Relaxed structures from a DFT study of gaseous AlHFCl; name: chlorofluorohydridoaluminium

They can include metastable forms and fragments. An ion may have rearranged or come apart. Learned potentials proposed many of the starting structures.

The neutral form of AlHFCl (1 Al, 1 Cl, 1 F and 1 H atoms, singlet), relaxed in ωB97X-D3(BJ):
4
pbc="F F F"
Al -0.051 -0.111 -0.026
H 0.312 -1.623 0.074
F -1.519 0.344 -0.616
Cl 1.258 1.39 0.567

The cation of AlHFCl (1 Al, 1 Cl, 1 F and 1 H atoms, charge +1, doublet), relaxed in ωB97X-D3(BJ):
4
pbc="F F F"
Al -0.34 0.094 -0.116
H 0.75 -1.224 0.122
F -1.834 0.291 -0.656
Cl 1.424 0.839 0.65

The anion of AlHFCl (1 Al, 1 Cl, 1 F and 1 H atoms, charge -1, doublet), relaxed in ωB97X-D3(BJ):
4
pbc="F F F"
Al 0.013 0.121 -0.505
H 0.627 -1.386 -0.535
F -1.653 0.053 -0.12
Cl 1.013 1.212 1.16
